Relaxed structures: P63/mmc Ti(10-11) on Pnma Sb2Se3(100)

9 cells of Ti(10-11) on 3 of Sb2Se3(100), with [5-72-3] along [001]; the film is strained by +1.7% and −1.8% in the plane and +0.1% along its normal. The learned potential PET-MAD placed the film on the substrate, for up to three pairs of terminations. DFT then relaxed up to 6 Å on each side of the interface, with the rest of the substrate held and the rest of the film rigid, and the same atoms of each slab alone.

The interface (Sb48Se72Ti108), relaxed in r2SCAN+rVV10:
228
Lattice="0 11.6356 0 -11.9745 0 0 0 0 50.4" pbc="T T F"
Se -10.981 2.22 7.256
Se -6.989 2.22 7.256
Se -2.998 2.22 7.256
Sb -8.989 0.526 8.128
Sb -4.997 0.526 8.128
Sb -1.006 0.526 8.128
Se -8.986 5.281 8.073
Se -4.995 5.281 8.073
Se -1.004 5.281 8.073
Sb -10.982 4.043 9.318
Sb -6.991 4.043 9.318
Sb -2.999 4.043 9.318
Se -10.977 10.084 9.252
Se -6.986 10.084 9.252
Se -2.994 10.084 9.252
Sb -8.986 7.879 10.234
Sb -4.995 7.879 10.234
Sb -1.004 7.879 10.234
Se -8.983 1.492 10.506
Se -4.991 1.492 10.506
Se -1 1.492 10.506
Se -10.981 6.416 11.337
Se -6.989 6.416 11.337
Se -2.998 6.416 11.337
Sb -10.982 11.212 11.58
Sb -6.99 11.212 11.58
Sb -2.999 11.212 11.58
Se -8.981 9.385 12.405
Se -4.989 9.385 12.405
Se -0.998 9.385 12.405
Se -10.977 3.567 13.36
Se -6.985 3.567 13.36
Se -2.994 3.567 13.36
Sb -8.981 5.378 14.139
Sb -4.989 5.378 14.139
Sb -0.998 5.378 14.139
Se -8.981 0.633 14.351
Se -4.989 0.633 14.351
Se -0.998 0.633 14.351
Se -10.977 7.304 15.241
Se -6.985 7.304 15.241
Se -2.994 7.304 15.241
Sb -10.977 1.996 15.521
Sb -6.985 1.996 15.521
Sb -2.994 1.996 15.521
Sb -8.981 9.64 16.241
Sb -4.989 9.64 16.241
Sb -0.998 9.64 16.241
Se -8.981 4.331 16.521
Se -4.989 4.331 16.521
Se -0.998 4.331 16.521
Se -10.977 11.002 17.411
Se -6.985 11.002 17.411
Se -2.994 11.002 17.411
Sb -10.977 6.258 17.623
Sb -6.985 6.258 17.623
Sb -2.994 6.258 17.623
Se -8.981 8.068 18.402
Se -4.989 8.068 18.402
Se -0.998 8.068 18.402
Se -10.977 2.251 19.356
Se -6.985 2.251 19.356
Se -2.994 2.251 19.356
Sb -8.981 0.44 20.136
Sb -4.989 0.44 20.136
Sb -0.998 0.44 20.136
Se -8.981 5.184 20.348
Se -4.989 5.184 20.348
Se -0.998 5.184 20.348
Se -10.977 10.149 21.237
Se -6.985 10.149 21.237
Se -2.994 10.149 21.237
Sb -10.977 3.822 21.518
Sb -6.985 3.822 21.518
Sb -2.994 3.822 21.518
Sb -8.981 7.814 22.237
Sb -4.989 7.814 22.237
Sb -0.998 7.814 22.237
Se -8.981 1.487 22.518
Se -4.989 1.487 22.518
Se -0.998 1.487 22.518
Se -10.977 6.451 23.407
Se -6.985 6.451 23.407
Se -2.994 6.451 23.407
Sb -10.977 11.196 23.619
Sb -6.985 11.196 23.619
Sb -2.994 11.196 23.619
Se -8.981 9.385 24.398
Se -4.989 9.385 24.398
Se -0.998 9.385 24.398
Se -11.011 3.453 25.41
Se -2.975 3.616 25.403
Se -7.031 3.66 25.36
Sb -0.969 5.214 26.125
Sb -5.274 5.71 26.084
Sb -8.994 5.936 26.264
Se -4.974 0.817 26.417
Se -1.107 0.702 26.496
Se -9.134 0.419 26.742
Se -7.018 7.41 27.083
Se -3.08 7.232 27.448
Sb -4.476 10.054 27.436
Se -10.892 7.46 27.481
Sb -1.675 9.921 27.492
Sb -11.009 2.143 27.651
Sb -3.003 2.333 27.661
Sb -7.029 2.457 27.655
Sb -9.123 9.886 28.348
Se -5.109 4.342 28.383
Se -9.013 4.382 28.398
Se -0.966 4.235 28.55
Sb -2.646 6.386 29.863
Sb -10.781 7.2 30.125
Sb -6.828 7.151 30.293
Se -4.106 10.237 30.304
Se -7.649 10.962 30.398
Se -5.463 2.146 30.54
Se -9.226 2.287 30.624
Ti -8.713 4.941 30.907
Se -0.442 10.217 30.88
Se -1.838 1.55 30.984
Ti -5.217 4.807 30.984
Ti -9.939 9.87 31.233
Ti -11.476 0.797 31.667
Ti -4.415 8.195 31.751
Ti -0.949 7.948 31.918
Ti -5.519 11.527 31.949
Ti -1.243 3.785 31.987
Ti -7.131 2.946 32.238
Ti -9.057 7.459 32.25
Ti -2.521 10.923 32.155
Ti -2.973 5.902 32.331
Ti -7.3 9.33 32.296
Ti -8.825 0.447 32.373
Ti -3.807 2.248 32.39
Ti -11.329 5.644 32.412
Ti -10.389 3.123 32.607
Ti -6.537 6.492 32.877
Ti -0.154 10.383 33.712
Ti -1.366 1.507 33.817
Ti -9.129 5.255 33.91
Ti -2.515 8.857 34.138
Ti -5.27 9.376 34.061
Ti -10.943 7.665 34.182
Ti -3.904 0.149 34.323
Ti -2.959 3.936 34.275
Ti -4.255 6.816 34.341
Ti -9.353 10.049 34.302
Ti -6.887 11.547 34.268
Ti -8.311 2.533 34.367
Ti -6.187 4.628 34.392
Ti -10.697 1.05 34.474
Ti -11.921 3.884 34.547
Ti -1.406 6.263 34.472
Ti -5.446 2.291 34.665
Ti -7.878 7.776 34.669
Ti -1.888 10.987 36.142
Ti -11.209 5.878 36.337
Ti -0.583 8.432 36.315
Ti -8.599 0.605 36.365
Ti -3.175 1.942 36.355
Ti -9.92 3.209 36.378
Ti -5.906 6.995 36.392
Ti -7.275 9.747 36.419
Ti -4.485 4.501 36.465
Ti -5.712 0.5 36.71
Ti -0.39 1.793 36.71
Ti -7.043 3.086 36.71
Ti -1.72 4.378 36.71
Ti -8.373 5.671 36.71
Ti -3.051 6.964 36.71
Ti -9.704 8.257 36.71
Ti -4.381 9.55 36.71
Ti -11.034 10.842 36.71
Ti -3.635 0.028 38.582
Ti -10.287 1.321 38.582
Ti -4.965 2.614 38.582
Ti -11.618 3.907 38.582
Ti -6.296 5.2 38.582
Ti -0.974 6.492 38.582
Ti -7.626 7.785 38.582
Ti -2.304 9.078 38.582
Ti -8.957 10.371 38.582
Ti -7.45 1.19 38.931
Ti -2.128 2.482 38.931
Ti -8.78 3.775 38.931
Ti -3.458 5.068 38.931
Ti -10.111 6.361 38.931
Ti -4.789 7.654 38.931
Ti -11.441 8.947 38.931
Ti -6.119 10.24 38.931
Ti -0.797 11.533 38.931
Ti -5.375 0.72 40.788
Ti -0.053 2.013 40.788
Ti -6.705 3.306 40.788
Ti -1.383 4.599 40.788
Ti -8.036 5.892 40.788
Ti -2.714 7.184 40.788
Ti -9.366 8.477 40.788
Ti -4.044 9.77 40.788
Ti -10.697 11.063 40.788
Ti -2.548 0.561 41.201
Ti -9.2 1.853 41.201
Ti -3.878 3.146 41.201
Ti -10.531 4.439 41.201
Ti -5.209 5.732 41.201
Ti -11.861 7.025 41.201
Ti -6.539 8.318 41.201
Ti -1.217 9.611 41.201
Ti -7.87 10.903 41.201
Ti -0.409 0.145 42.863
Ti -7.061 1.438 42.863
Ti -1.739 2.731 42.863
Ti -8.392 4.024 42.863
Ti -3.07 5.317 42.863
Ti -9.722 6.609 42.863
Ti -4.4 7.902 42.863
Ti -11.053 9.195 42.863
Ti -5.731 10.488 42.863
Ti -9.555 0.023 43.231
Ti -4.233 1.316 43.231
Ti -10.885 2.609 43.231
Ti -5.563 3.902 43.231
Ti -0.241 5.194 43.231
Ti -6.894 6.487 43.231
Ti -1.572 7.78 43.231
Ti -8.224 9.073 43.231
Ti -2.902 10.366 43.231

The strained slab of P63/mmc Ti(10-11) alone (Ti108), relaxed in r2SCAN+rVV10:
108
Lattice="0 11.6356 0 -11.9745 0 0 0 0 25.6" pbc="T T F"
Ti -11.668 0.525 7.154
Ti -6.346 1.818 7.155
Ti -1.024 3.111 7.155
Ti -7.677 4.403 7.155
Ti -2.355 5.696 7.155
Ti -9.007 6.989 7.155
Ti -3.685 8.282 7.155
Ti -10.338 9.575 7.155
Ti -5.016 10.868 7.155
Ti -8.867 0.338 7.53
Ti -3.546 1.631 7.53
Ti -10.198 2.923 7.53
Ti -4.876 4.216 7.53
Ti -11.528 5.509 7.53
Ti -6.207 6.802 7.53
Ti -0.884 8.095 7.53
Ti -7.537 9.388 7.53
Ti -2.215 10.681 7.53
Ti -1.399 1.258 9.262
Ti -8.051 2.551 9.262
Ti -2.729 3.844 9.262
Ti -9.382 5.137 9.262
Ti -4.06 6.429 9.262
Ti -10.712 7.722 9.262
Ti -5.39 9.015 9.262
Ti -0.068 10.308 9.262
Ti -6.721 11.601 9.262
Ti -10.541 1.087 9.631
Ti -5.219 2.38 9.631
Ti -11.871 3.672 9.631
Ti -6.549 4.965 9.631
Ti -1.227 6.258 9.631
Ti -7.88 7.551 9.631
Ti -2.558 8.844 9.631
Ti -9.21 10.136 9.631
Ti -3.888 11.429 9.631
Ti -8.49 0.604 11.513
Ti -3.168 1.897 11.513
Ti -9.821 3.189 11.513
Ti -4.499 4.482 11.513
Ti -11.151 5.775 11.513
Ti -5.829 7.068 11.513
Ti -0.507 8.361 11.513
Ti -7.16 9.653 11.513
Ti -1.838 10.946 11.513
Ti -5.657 0.474 11.861
Ti -0.335 1.767 11.861
Ti -6.988 3.06 11.861
Ti -1.666 4.353 11.861
Ti -8.318 5.645 11.861
Ti -2.996 6.938 11.861
Ti -9.649 8.231 11.861
Ti -4.327 9.524 11.861
Ti -10.979 10.817 11.861
Ti -3.58 0.002 13.732
Ti -10.232 1.295 13.732
Ti -4.91 2.588 13.732
Ti -11.563 3.881 13.732
Ti -6.241 5.174 13.732
Ti -0.919 6.467 13.732
Ti -7.572 7.759 13.732
Ti -2.249 9.052 13.732
Ti -8.902 10.345 13.732
Ti -7.395 1.164 14.081
Ti -2.073 2.457 14.081
Ti -8.725 3.75 14.081
Ti -3.403 5.042 14.081
Ti -10.056 6.335 14.081
Ti -4.734 7.628 14.081
Ti -11.386 8.921 14.081
Ti -6.064 10.214 14.081
Ti -0.742 11.507 14.081
Ti -5.32 0.694 15.938
Ti -11.973 1.987 15.938
Ti -6.651 3.28 15.938
Ti -1.329 4.573 15.938
Ti -7.981 5.866 15.938
Ti -2.659 7.159 15.938
Ti -9.312 8.451 15.938
Ti -3.99 9.744 15.938
Ti -10.642 11.037 15.938
Ti -2.493 0.535 16.352
Ti -9.145 1.828 16.352
Ti -3.823 3.12 16.352
Ti -10.476 4.413 16.352
Ti -5.154 5.706 16.352
Ti -11.806 6.999 16.352
Ti -6.484 8.292 16.352
Ti -1.162 9.585 16.352
Ti -7.815 10.878 16.352
Ti -0.354 0.119 18.014
Ti -7.007 1.412 18.014
Ti -1.685 2.705 18.014
Ti -8.337 3.998 18.014
Ti -3.015 5.291 18.014
Ti -9.668 6.584 18.014
Ti -4.346 7.877 18.014
Ti -10.998 9.169 18.014
Ti -5.676 10.462 18.014
Ti -4.178 1.29 18.382
Ti -10.83 2.583 18.382
Ti -5.508 3.876 18.382
Ti -0.186 5.169 18.382
Ti -6.839 6.462 18.382
Ti -1.517 7.754 18.382
Ti -8.169 9.047 18.382
Ti -2.847 10.34 18.382
Ti -9.5 11.633 18.382
